Relaxed crystal structures

CsFe2S3 (Cmcm), relaxed in r2SCAN:
{"group": "Cmcm", "cell": {"a": 9.534, "b": 11.927, "c": 5.534}, "sites": [["Cs", "4c", 0, 0.1701, 0.25], ["Fe", "8e", 0.36, 0, 0], ["S", "4c", 0, 0.6091, 0.25], ["S", "8g", 0.2348, 0.8958, 0.25]]}
